Relaxed structures: P-3m1 Sb2Te(0001) on Fddd TiGe2(010)

4 cells of Sb2Te(0001) on 3 of TiGe2(010), with [2-1-10] along [30-1]; the film is strained by +1.2% and +0.7% in the plane and −1.2% along its normal. The learned potential PET-MAD placed the film on the substrate, for up to three pairs of terminations. DFT then relaxed up to 6 Å on each side of the interface, with the rest of the substrate held and the rest of the film rigid, and the same atoms of each slab alone.

The interface (36 Ge, 24 Sb, 12 Te and 18 Ti atoms), relaxed in r2SCAN+rVV10:
90
Lattice="7.5235 4.3698 0 -7.5235 4.3698 0 0 0 43.2" pbc="T T F"
Ge -1.242 2.191 7.225
Ge 3.773 2.191 7.225
Ge 1.266 6.561 7.225
Ti -7.518 4.371 7.94
Ti -2.502 4.371 7.94
Ti 2.514 4.371 7.94
Ge -3.752 2.184 8.436
Ge 1.263 2.184 8.436
Ge -1.245 6.554 8.436
Ge -5.012 4.365 9.047
Ge 0.004 4.365 9.047
Ge 5.019 4.365 9.047
Ti -1.254 2.184 9.994
Ti 3.761 2.184 9.994
Ti 1.253 6.554 9.994
Ge -7.521 4.37 10.667
Ge -2.506 4.37 10.667
Ge 2.51 4.37 10.667
Ge 1.252 2.185 11.308
Ge -1.256 6.555 11.308
Ge 3.759 6.555 11.308
Ti -5.016 4.372 12.032
Ti 0 4.372 12.032
Ti 5.015 4.372 12.032
Ge -1.254 2.185 12.766
Ge 3.762 2.185 12.766
Ge 1.254 6.555 12.766
Ge 0 0 13.495
Ge -2.508 4.37 13.495
Ge 2.508 4.37 13.495
Ti -1.262 6.561 14.211
Ti -3.771 2.197 14.27
Ti 1.239 2.188 14.286
Ge -5.017 4.376 14.925
Ge 0.001 4.385 14.957
Ge 5.013 4.375 14.976
Ge 3.729 2.206 15.647
Ge 1.246 6.562 15.63
Ge -1.257 2.183 15.665
Ti -2.5 4.399 16.305
Ti 2.509 4.404 16.266
Ti -0.008 8.729 16.363
Ge -1.301 6.596 17.001
Ge 3.802 6.509 17.196
Ge 1.23 2.244 17.276
Ge -5.022 4.378 17.607
Ge -0.125 4.416 17.797
Ge 5.012 4.363 17.967
Ti 1.183 6.561 18.485
Ti -1.243 2.186 18.555
Ti -3.68 6.496 18.553
Ge 2.34 4.221 18.948
Ge -2.939 4.026 19.101
Ge 0.32 0.194 19.177
Te -1.169 6.496 20.1
Te 2.556 6.557 21.126
Te 2.757 2.007 21.192
Te -0.916 3.366 21.271
Sb 6.483 4.831 21.585
Sb -3.521 4.223 22.811
Sb 3.822 4.294 22.762
Sb 0.259 6.587 23.102
Te -6.111 4.302 24.748
Te -2.45 6.514 24.739
Te 1.252 4.316 24.793
Te -2.404 2.05 24.864
Sb 2.569 2.105 26.704
Sb -1.193 4.29 26.704
Sb 6.331 4.29 26.704
Sb 2.569 6.474 26.704
Te 0.062 2.107 28.373
Te -3.7 4.291 28.373
Te 3.823 4.291 28.373
Te 0.062 6.476 28.373
Sb -2.438 2.107 30.885
Sb -6.2 4.292 30.885
Sb 1.323 4.292 30.885
Sb -2.438 6.477 30.885
Sb 2.578 2.109 32.374
Sb -1.184 4.294 32.374
Sb 6.34 4.294 32.374
Sb 2.578 6.479 32.374
Sb 0.064 2.11 34.666
Sb -3.697 4.295 34.666
Sb 3.826 4.295 34.666
Sb 0.064 6.48 34.666
Sb -2.449 2.109 36.157
Sb -6.21 4.293 36.157
Sb 1.313 4.293 36.157
Sb -2.449 6.478 36.157

The strained slab of P-3m1 Sb2Te(0001) alone (24 Sb and 12 Te atoms), relaxed in r2SCAN+rVV10:
36
Lattice="7.5235 4.3698 0 -7.5235 4.3698 0 0 0 28" pbc="T T F"
Te 2.633 2.201 6.49
Te -1.129 4.386 6.49
Te 6.395 4.386 6.49
Te 2.633 6.571 6.49
Sb 0.085 2.2 8.142
Sb -3.677 4.385 8.142
Sb 3.847 4.385 8.142
Sb 0.085 6.57 8.142
Te -2.397 2.2 10.089
Te -6.158 4.385 10.089
Te 1.365 4.385 10.089
Te -2.397 6.57 10.089
Sb 2.588 2.199 12.026
Sb -1.173 4.383 12.026
Sb 6.35 4.384 12.026
Sb 2.588 6.568 12.026
Te 0.081 2.2 13.696
Te -3.681 4.385 13.696
Te 3.843 4.385 13.696
Te 0.081 6.57 13.696
Sb -2.419 2.201 16.207
Sb -6.181 4.386 16.207
Sb 1.343 4.386 16.207
Sb -2.419 6.571 16.207
Sb 2.597 2.203 17.696
Sb -1.164 4.387 17.696
Sb 6.359 4.387 17.696
Sb 2.597 6.572 17.696
Sb 0.084 2.204 19.989
Sb -3.678 4.389 19.989
Sb 3.845 4.389 19.989
Sb 0.084 6.573 19.989
Sb -2.429 2.202 21.479
Sb -6.191 4.387 21.479
Sb 1.333 4.387 21.479
Sb -2.429 6.572 21.479

The interface (36 Ge, 24 Sb, 12 Te and 18 Ti atoms), relaxed in r2SCAN+rVV10:
90
Lattice="7.5235 4.3698 0 -7.5235 4.3698 0 0 0 43.2" pbc="T T F"
Ge -1.242 2.191 7.261
Ge 3.773 2.191 7.261
Ge 1.266 6.561 7.261
Ti -7.518 4.371 7.975
Ti -2.502 4.371 7.975
Ti 2.514 4.371 7.975
Ge -3.752 2.184 8.472
Ge 1.263 2.184 8.472
Ge -1.245 6.554 8.472
Ge -5.012 4.365 9.082
Ge 0.004 4.365 9.082
Ge 5.019 4.365 9.082
Ti -1.254 2.184 10.03
Ti 3.761 2.184 10.03
Ti 1.253 6.554 10.03
Ge -7.521 4.37 10.703
Ge -2.506 4.37 10.703
Ge 2.51 4.37 10.703
Ge 1.252 2.185 11.344
Ge -1.256 6.555 11.344
Ge 3.759 6.555 11.344
Ti -5.016 4.372 12.068
Ti 0 4.372 12.068
Ti 5.015 4.372 12.068
Ge -1.254 2.185 12.801
Ge 3.762 2.185 12.801
Ge 1.254 6.555 12.801
Ge 0 0 13.531
Ge -2.508 4.37 13.531
Ge 2.508 4.37 13.531
Ti -3.77 2.196 14.268
Ti 1.253 2.193 14.295
Ti -1.25 6.548 14.299
Ge 5.013 4.38 14.882
Ge -5.032 4.379 14.984
Ge 0.012 4.365 14.995
Ge -1.239 2.209 15.664
Ge 3.754 2.184 15.681
Ge 1.232 6.559 15.67
Ti -2.507 4.368 16.318
Ti 0.007 0.033 16.391
Ti 2.486 4.369 16.448
Ge -3.839 2.305 17.099
Ge 1.237 2.185 17.178
Ge -1.179 6.455 17.254
Ge 5.122 4.309 17.46
Ge -5.071 4.427 18.013
Ge 0.135 4.276 18.16
Ti -1.399 2.202 18.447
Ti 1.272 6.54 18.449
Ti 3.737 2.315 18.457
Ge -2.525 4.583 18.949
Ge 3.457 5.069 19.124
Ge -0.224 8.574 19.218
Sb 5.159 3.031 21.003
Sb 1.252 5.491 21.143
Sb 1.436 0.937 21.156
Sb -2.171 2.843 21.196
Sb -4.78 3.115 22.62
Sb 2.581 3.293 22.573
Sb -1.235 5.236 22.639
Sb -1.029 0.727 22.83
Sb 0.159 3.012 24.874
Sb -3.609 5.209 24.925
Sb 3.886 5.2 24.884
Sb 0.152 7.389 24.901
Sb 1.383 0.838 26.425
Sb -2.379 3.023 26.425
Sb 5.145 3.023 26.425
Sb 1.383 5.207 26.425
Te -1.113 0.84 28.939
Te -4.875 3.024 28.939
Te 2.649 3.024 28.939
Te -1.113 5.209 28.939
Sb 0.139 3.026 30.607
Sb -3.623 5.211 30.607
Sb 3.901 5.211 30.607
Sb 0.139 7.396 30.607
Te 1.383 0.84 32.508
Te -2.379 3.025 32.508
Te 5.144 3.025 32.508
Te 1.382 5.21 32.508
Sb -1.129 0.845 34.452
Sb -4.891 3.029 34.452
Sb 2.632 3.029 34.452
Sb -1.129 5.214 34.452
Te 0.116 3.022 36.109
Te -3.646 5.207 36.109
Te 3.878 5.207 36.109
Te 0.116 7.392 36.109

The strained slab of P-3m1 Sb2Te(0001) alone (24 Sb and 12 Te atoms), relaxed in r2SCAN+rVV10:
36
Lattice="7.5235 4.3698 0 -7.5235 4.3698 0 0 0 28" pbc="T T F"
Sb 1.418 0.906 6.462
Sb -2.344 3.091 6.462
Sb 5.179 3.091 6.462
Sb 1.417 5.276 6.462
Sb -1.098 0.906 7.973
Sb -4.859 3.091 7.973
Sb 2.664 3.091 7.973
Sb -1.098 5.276 7.973
Sb 0.105 3.091 10.294
Sb -3.657 5.276 10.294
Sb 3.866 5.276 10.294
Sb 0.105 7.461 10.294
Sb 1.348 0.907 11.796
Sb -2.414 3.092 11.796
Sb 5.11 3.092 11.796
Sb 1.348 5.276 11.796
Te -1.148 0.909 14.31
Te -4.91 3.094 14.31
Te 2.614 3.094 14.31
Te -1.148 5.278 14.31
Sb 0.104 3.095 15.978
Sb -3.658 5.28 15.978
Sb 3.866 5.28 15.978
Sb 0.104 7.465 15.978
Te 1.348 0.909 17.879
Te -2.414 3.094 17.879
Te 5.109 3.094 17.879
Te 1.348 5.279 17.879
Sb -1.164 0.914 19.823
Sb -4.926 3.099 19.823
Sb 2.597 3.099 19.823
Sb -1.164 5.283 19.823
Te 0.081 3.091 21.48
Te -3.68 5.276 21.48
Te 3.843 5.276 21.48
Te 0.081 7.461 21.48
